Relaxed point defects in Ti3AlN (Pm-3m)

Each is one defect in a periodic cell, named by the atoms that it adds and removes. Nearby atoms may have rearranged, and its site needn't be the most stable one. Unless it was free, the lattice is the bulk crystal's, which may come from another functional.

One N vacancy (Al12N11Ti36), relaxed in r2SCAN:
59
Lattice="4.1114 8.2228 4.1114 4.1114 4.1114 -8.2228 -8.2228 4.1114 4.1114" pbc="T T T"
Ti 2.058 4.116 -6.166
Ti -0.001 6.171 -6.159
N 2.07 6.169 -6.166
Ti 4.166 6.172 -6.167
Al 0.001 4.11 -4.112
Ti 2.054 6.17 -4.112
Al -4.094 8.243 -4.094
Al -0.018 8.238 -4.093
Al 4.13 8.207 -4.129
Ti 2.057 10.275 -4.111
Ti 6.172 10.286 -4.114
Ti 0.004 2.062 -2.057
Ti 2.066 4.112 -2.059
N -2.056 6.178 -2.056
Ti -0.001 6.159 -2.053
N 2.056 6.167 -2.056
Ti 2.059 8.222 -2.066
Ti -2.059 8.271 -2.059
Ti -0.054 10.273 -2.055
N 2.041 10.276 -2.057
Ti 4.112 10.275 -2.064
N 6.173 10.279 -2.062
Ti -2.052 12.286 -2.052
Ti 2.053 12.33 -2.057
Ti -2.055 10.273 -0.054
Ti -2.057 2.062 0.004
Al -4.112 4.11 0.001
Al 0.018 4.098 0.018
Ti -6.159 6.171 -0.001
Ti -2.053 6.159 -0.001
Ti 2.053 6.175 0.001
Al -4.093 8.238 -0.018
Al -0.018 8.236 -0.018
Al 4.112 8.224 -0.001
Ti 2.057 10.272 -0.004
Al -0.017 12.314 -0.017
Ti 2.051 14.382 0.003
N -2.057 10.276 2.041
Ti -6.166 4.116 2.058
Ti -2.059 4.112 2.066
N -6.166 6.169 2.07
Ti -4.112 6.17 2.054
N -2.056 6.167 2.056
Ti 0.001 6.175 2.053
N 2.056 6.157 2.056
Ti -2.066 8.222 2.059
Ti 2.056 8.225 2.056
Ti -4.111 10.275 2.057
Ti -0.004 10.272 2.057
N 2.056 10.279 2.056
Ti -2.057 12.33 2.053
Ti 2.055 12.332 2.055
Ti 0.003 14.382 2.051
Al -4.129 8.207 4.13
Al -0.001 8.224 4.112
Ti -2.064 10.275 4.112
Ti -6.167 6.172 4.166
Ti -4.114 10.286 6.172
N -2.062 10.279 6.173
